Relaxed structures from a DFT study of the reaction O-Hf(C5H5)(OH)2* + H2O → O-Hf(OH)3* + CpH (co-reactant's ligand exchange; following O-H* + HfCp(NMe2)3 → O-Hf(C5H5)(NMe2)2* + HNMe2 and then O-Hf(C5H5)(NMe2)2* + H2O → O-Hf(C5H5)(NMe2)(OH)* + HNMe2 and then O-Hf(C5H5)(NMe2)(OH)* + H2O → O-Hf(C5H5)(OH)2* + HNMe2; the grafted Hf is bonded to one O of the surface) on α-cristobalite SiO2(101) with 4.9 single silanols per nm²

They can include metastable forms and reference structures, such as a clean host or a free molecule. Learned potentials proposed many of the starting structures, and made any amorphous part.

A slab (H18HfO67Si32), relaxed in r2SCAN+rVV10 with the first 40 atoms held:
118
Lattice="12.8567 0 0 -2.0524 12.6918 0 0 0 27.5" pbc="T T F"
H 7.08 2.814 6
H 3.353 5.987 6
H -0.375 9.16 6
H 8.755 12.333 6
H 1.73 0.184 6.474
H 10.859 3.357 6.474
H 7.132 6.53 6.474
H 3.405 9.703 6.474
O 5.86 1.102 7.332
O 2.133 4.275 7.332
O 11.262 7.448 7.332
O 7.535 10.621 7.332
Si 6.589 2.542 7.355
Si 2.862 5.715 7.355
Si -0.866 8.888 7.355
Si 8.264 12.061 7.355
Si 2.254 0.294 7.843
O 9.266 0.518 7.774
Si 11.383 3.467 7.843
O 5.539 3.691 7.774
Si 7.656 6.64 7.843
O 1.812 6.864 7.774
Si 3.929 9.813 7.843
O 10.942 10.037 7.774
O 0 2.816 7.898
O 9.129 5.989 7.898
O 5.402 9.162 7.898
O 1.675 12.335 7.898
Si 5.232 0.017 8.345
O 2.383 1.84 8.29
Si 1.505 3.19 8.345
O 11.512 5.013 8.29
Si 10.634 6.363 8.345
O 7.785 8.186 8.29
Si 6.907 9.536 8.345
O 4.058 11.358 8.29
O 7.806 2.577 8.414
O 4.078 5.75 8.414
O 0.351 8.923 8.414
O 9.48 12.096 8.414
Si 9.108 1.72 8.851
O 10.407 2.677 8.864
Si 5.378 4.892 8.852
O 6.678 5.851 8.863
Si 1.651 8.063 8.851
O 2.952 9.021 8.864
Si 10.779 11.237 8.852
O -0.775 12.192 8.864
O 5.223 0.669 9.82
O 1.531 3.833 9.824
O 10.661 7.016 9.818
O 6.905 10.175 9.83
O 1.47 7.454 10.336
O 10.567 10.659 10.345
O 8.941 1.144 10.353
O 5.203 4.313 10.35
O 9.188 5.37 11.227
Si 4.561 0.457 11.275
O 0.1 2.169 11.255
Si 0.872 3.594 11.272
Si 9.986 6.779 11.257
O 5.453 8.554 11.3
Si 6.261 9.956 11.288
O 1.741 11.726 11.284
O 3.563 1.668 11.634
O -0.157 4.799 11.596
O 8.973 7.991 11.589
O 5.262 11.176 11.648
Si 9.44 1.387 11.877
Si 5.683 4.538 11.881
Si 1.94 7.688 11.868
Si 11.08 10.855 11.87
O 7.154 3.925 12.141
O 3.407 7.072 12.143
O -0.311 10.219 12.059
O 10.897 0.764 12.151
O 9.552 2.956 12.228
O 5.809 6.112 12.23
O 2.073 9.259 12.189
O -1.645 12.42 12.243
O 5.769 0.511 12.357
Si 12.455 1.116 12.386
O 2.022 3.634 12.406
Si 8.699 4.32 12.365
O 11.142 6.785 12.387
Si 4.947 7.464 12.393
O 7.435 9.979 12.399
Si 1.225 10.626 12.369
Si -0.389 5.926 12.739
Si 8.752 9.104 12.747
Si 5.034 12.36 12.721
O 8.372 0.631 12.836
Si 3.35 2.789 12.798
O 4.634 3.779 12.843
O 0.881 6.924 12.825
O 10.032 10.087 12.839
O 8.934 4.989 13.833
O 1.47 11.203 13.839
O -0.158 1.771 13.856
O 5.156 8.083 13.893
H 0.749 1.732 14.191
O 3.023 2.135 14.233
H 9.844 4.955 14.161
O -0.748 5.216 14.16
H 6.072 8.088 14.207
O 8.386 8.377 14.158
O 4.666 11.732 14.198
H 8.794 7.524 14.343
H -0.296 4.394 14.379
H 5.114 10.938 14.52
H 3.722 1.656 14.745
H 4.014 9.114 15.392
H 5.732 1.213 15.527
Hf 2.55 11.437 15.451
O 4.912 0.719 15.567
O 3.704 9.913 15.829
O 1.271 11.262 16.871
H 0.639 11.777 17.367

A slab (H18HfO67Si32), relaxed in r2SCAN+rVV10 with the first 40 atoms held:
118
Lattice="12.8567 0 0 -2.0524 12.6918 0 0 0 27.5" pbc="T T F"
H 7.08 2.814 6
H 3.353 5.987 6
H -0.375 9.16 6
H 8.755 12.333 6
H 1.73 0.184 6.474
H 10.859 3.357 6.474
H 7.132 6.53 6.474
H 3.405 9.703 6.474
O 5.86 1.102 7.332
O 2.133 4.275 7.332
O 11.262 7.448 7.332
O 7.535 10.621 7.332
Si 6.589 2.542 7.355
Si 2.862 5.715 7.355
Si -0.866 8.888 7.355
Si 8.264 12.061 7.355
Si 2.254 0.294 7.843
O 9.266 0.518 7.774
Si 11.383 3.467 7.843
O 5.539 3.691 7.774
Si 7.656 6.64 7.843
O 1.812 6.864 7.774
Si 3.929 9.813 7.843
O 10.942 10.037 7.774
O 0 2.816 7.898
O 9.129 5.989 7.898
O 5.402 9.162 7.898
O 1.675 12.335 7.898
Si 5.232 0.017 8.345
O 2.383 1.84 8.29
Si 1.505 3.19 8.345
O 11.512 5.013 8.29
Si 10.634 6.363 8.345
O 7.785 8.186 8.29
Si 6.907 9.536 8.345
O 4.058 11.358 8.29
O 7.806 2.577 8.414
O 4.078 5.75 8.414
O 0.351 8.923 8.414
O 9.48 12.096 8.414
Si 9.111 1.723 8.845
Si 10.771 11.236 8.848
O 10.408 2.682 8.861
Si 5.378 4.892 8.854
O 6.678 5.85 8.863
Si 1.649 8.063 8.851
O 2.952 9.019 8.866
O -0.773 12.183 8.867
O 5.253 0.622 9.846
O 1.549 3.828 9.825
O 10.688 7.022 9.813
O 6.897 10.161 9.838
O 8.965 1.146 10.342
O 1.454 7.468 10.341
O 10.484 10.662 10.328
O 5.201 4.315 10.353
O 0.188 2.091 11.236
O 9.217 5.343 11.174
Si 10.017 6.747 11.245
Si 4.631 0.376 11.317
Si 0.92 3.535 11.277
O 5.495 8.526 11.34
Si 6.296 9.936 11.316
O 1.789 11.653 11.306
O -0.137 4.707 11.631
O 8.995 7.941 11.597
O 3.623 1.584 11.68
O 5.309 11.146 11.719
Si 11.064 10.8 11.83
Si 9.483 1.396 11.856
Si 5.708 4.51 11.88
Si 1.937 7.65 11.874
O -0.329 10.127 11.855
O 10.938 0.753 12.114
O 7.189 3.905 12.095
O 3.414 7.04 12.098
O 9.617 2.966 12.206
Si 8.731 4.307 12.325
O 5.815 6.077 12.265
O 2.046 9.209 12.279
Si 1.154 10.56 12.318
O -1.622 12.348 12.26
O 5.799 0.387 12.438
Si 12.499 1.062 12.371
O 2.083 3.578 12.398
O 11.173 6.724 12.376
Si 4.946 7.428 12.397
O 7.494 9.942 12.399
Si -0.372 5.855 12.748
O 8.404 0.689 12.812
Si 3.403 2.731 12.809
O 4.686 3.721 12.849
O 0.903 6.848 12.829
Si 8.786 9.046 12.762
O 10.08 10.015 12.848
Si 5.135 12.327 12.82
O -0.121 1.735 13.836
O 8.945 5.011 13.784
O 1.132 11.146 13.815
O 5.06 8.027 13.919
H 9.843 4.953 14.138
H 0.785 1.704 14.174
O -0.734 5.167 14.18
O 8.439 8.303 14.168
O 3.053 2.105 14.257
H 8.723 7.386 14.256
H 5.96 8.144 14.254
O 5.088 11.812 14.347
H -0.342 4.307 14.367
H 4.642 10.988 14.621
H 3.695 1.562 14.758
H 3.827 9.093 15.02
O 3.467 9.918 15.378
H 5.627 0.56 15.48
Hf 2.02 11.187 15.532
O 4.71 0.352 15.693
O 0.772 10.829 16.93
H 0.081 10.38 17.409

A slab (H18HfO67Si32), relaxed in r2SCAN+rVV10 with the first 40 atoms held:
118
Lattice="12.8567 0 0 -2.0524 12.6918 0 0 0 27.5" pbc="T T F"
H 7.08 2.814 6
H 3.353 5.987 6
H -0.375 9.16 6
H 8.755 12.333 6
H 1.73 0.184 6.474
H 10.859 3.357 6.474
H 7.132 6.53 6.474
H 3.405 9.703 6.474
O 5.86 1.102 7.332
O 2.133 4.275 7.332
O 11.262 7.448 7.332
O 7.535 10.621 7.332
Si 6.589 2.542 7.355
Si 2.862 5.715 7.355
Si -0.866 8.888 7.355
Si 8.264 12.061 7.355
Si 2.254 0.294 7.843
O 9.266 0.518 7.774
Si 11.383 3.467 7.843
O 5.539 3.691 7.774
Si 7.656 6.64 7.843
O 1.812 6.864 7.774
Si 3.929 9.813 7.843
O 10.942 10.037 7.774
O 0 2.816 7.898
O 9.129 5.989 7.898
O 5.402 9.162 7.898
O 1.675 12.335 7.898
Si 5.232 0.017 8.345
O 2.383 1.84 8.29
Si 1.505 3.19 8.345
O 11.512 5.013 8.29
Si 10.634 6.363 8.345
O 7.785 8.186 8.29
Si 6.907 9.536 8.345
O 4.058 11.358 8.29
O 7.806 2.577 8.414
O 4.078 5.75 8.414
O 0.351 8.923 8.414
O 9.48 12.096 8.414
Si 9.111 1.723 8.844
Si 10.772 11.237 8.849
O 10.409 2.681 8.861
Si 5.378 4.892 8.854
O 6.678 5.85 8.863
Si 1.648 8.063 8.851
O 2.952 9.018 8.866
O -0.773 12.183 8.867
O 5.254 0.621 9.846
O 1.552 3.827 9.825
O 10.689 7.022 9.813
O 6.898 10.16 9.838
O 8.959 1.148 10.341
O 1.452 7.467 10.341
O 10.485 10.666 10.33
O 5.202 4.315 10.353
O 0.196 2.084 11.232
O 9.224 5.336 11.172
Si 10.021 6.742 11.246
Si 4.635 0.371 11.318
Si 0.925 3.529 11.277
O 5.5 8.52 11.338
Si 6.299 9.931 11.317
O 1.797 11.646 11.307
O -0.135 4.697 11.631
O 8.998 7.932 11.601
O 3.625 1.576 11.685
O 5.31 11.137 11.723
Si 11.066 10.798 11.832
Si 9.483 1.391 11.854
Si 5.711 4.506 11.88
Si 1.937 7.644 11.874
O -0.327 10.126 11.854
O 10.941 0.748 12.097
O 7.192 3.902 12.092
O 3.416 7.035 12.091
O 9.619 2.96 12.211
Si 8.734 4.303 12.325
O 5.817 6.073 12.269
O 2.045 9.202 12.283
Si 1.157 10.556 12.319
O -1.622 12.345 12.27
O 5.805 0.385 12.436
Si 12.498 1.059 12.367
O 2.086 3.571 12.4
O 11.179 6.718 12.375
Si 4.947 7.424 12.395
O 7.498 9.936 12.398
Si -0.369 5.845 12.749
O 8.411 0.68 12.813
Si 3.407 2.726 12.812
O 4.69 3.715 12.848
O 0.907 6.838 12.829
Si 8.789 9.04 12.764
O 10.083 10.008 12.849
Si 5.138 12.321 12.821
O -0.135 1.743 13.83
O 8.946 5.01 13.782
O 1.134 11.144 13.814
O 5.055 8.027 13.916
H 9.844 4.953 14.138
H 0.765 1.702 14.182
O -0.73 5.154 14.18
O 8.443 8.298 14.17
O 3.061 2.102 14.262
H -0.36 4.281 14.349
H 8.72 7.378 14.255
H 5.953 8.14 14.257
O 5.087 11.808 14.348
H 4.642 10.984 14.621
H 3.707 1.564 14.762
H 3.824 9.087 15.005
O 3.461 9.906 15.374
H 5.64 0.533 15.473
Hf 2.02 11.181 15.534
O 4.722 0.339 15.699
O 0.763 10.828 16.929
H 0.11 10.313 17.394
